Relaxed structures from a DFT study of Cl on S's site in free-standing monolayer 1T-PtS2

They can include metastable forms and reference structures, such as a clean host or a free molecule. Learned potentials proposed many of the starting structures, and made any amorphous part.

A slab (ClPt25S49, charge -2, net moment 1 μB), relaxed in rev-vdW-DF2:
75
Lattice="17.756 0 0 -8.878 15.3771 0 0 0 18" pbc="T T F"
S 13.83 4.305 7.195
S 3.661 4.142 7.448
S -1.775 7.168 7.432
S 12.386 7.207 7.428
S 8.877 1.033 7.5
S 12.47 1.014 7.505
S 7.108 4.103 7.494
S 10.61 4.108 7.451
S 1.794 7.165 7.469
S 5.34 7.188 7.485
S 8.855 7.194 7.475
S -3.565 10.262 7.478
S 0.012 10.252 7.46
S 3.569 10.258 7.493
S 7.111 10.27 7.512
S 10.632 10.267 7.495
S -1.775 13.327 7.495
S 1.794 13.324 7.488
S 5.299 1.013 7.557
S 0.025 4.018 7.567
S -5.332 13.337 7.573
S 5.352 13.332 7.56
S 8.883 13.41 7.635
S 1.729 0.981 7.72
S 16.093 0.992 7.704
Pt 14.175 6.158 8.641
Pt 10.667 0.003 8.732
Pt -1.75 3.068 8.747
Pt 8.874 3.074 8.749
Pt 12.414 3.097 8.678
Pt -0.006 6.133 8.698
Pt 3.556 6.144 8.727
Pt 7.101 6.153 8.736
Pt 10.642 6.158 8.694
Pt -5.332 9.233 8.724
Pt -1.773 9.215 8.691
Pt 1.778 9.218 8.713
Pt 5.329 9.23 8.747
Pt 8.876 9.229 8.749
Pt 0.009 12.296 8.724
Pt 14.223 0.01 8.815
Pt 1.799 3.074 8.805
Pt 5.334 3.075 8.766
Pt -7.087 12.288 8.808
Pt -3.537 12.293 8.76
Pt 3.555 12.301 8.757
Pt 7.103 12.3 8.812
Pt -1.767 15.373 8.757
Pt -5.315 15.364 8.865
Pt 8.905 15.305 9.021
S 14.21 2.134 9.933
S -1.824 5.113 9.869
S 12.423 5.141 9.905
S -3.535 8.189 9.945
S -0.007 8.199 9.937
S 7.096 2.028 10.027
S 10.673 2.041 9.989
S 1.773 5.14 9.965
S 5.333 5.133 9.989
S 8.885 5.128 9.97
S 3.541 8.195 9.974
S 7.1 8.198 9.992
S 10.663 8.194 9.963
S -5.296 11.267 10.024
S -1.754 11.253 9.966
S 1.769 11.263 9.973
S 5.311 11.264 10.019
S 8.887 11.252 10.038
S -3.495 14.324 10.041
S 0.016 14.343 9.976
S 3.526 14.351 10.007
S 3.577 2.075 10.057
S 7.042 14.297 10.138
S -7.013 14.26 10.163
Cl 0.161 1.549 10.805
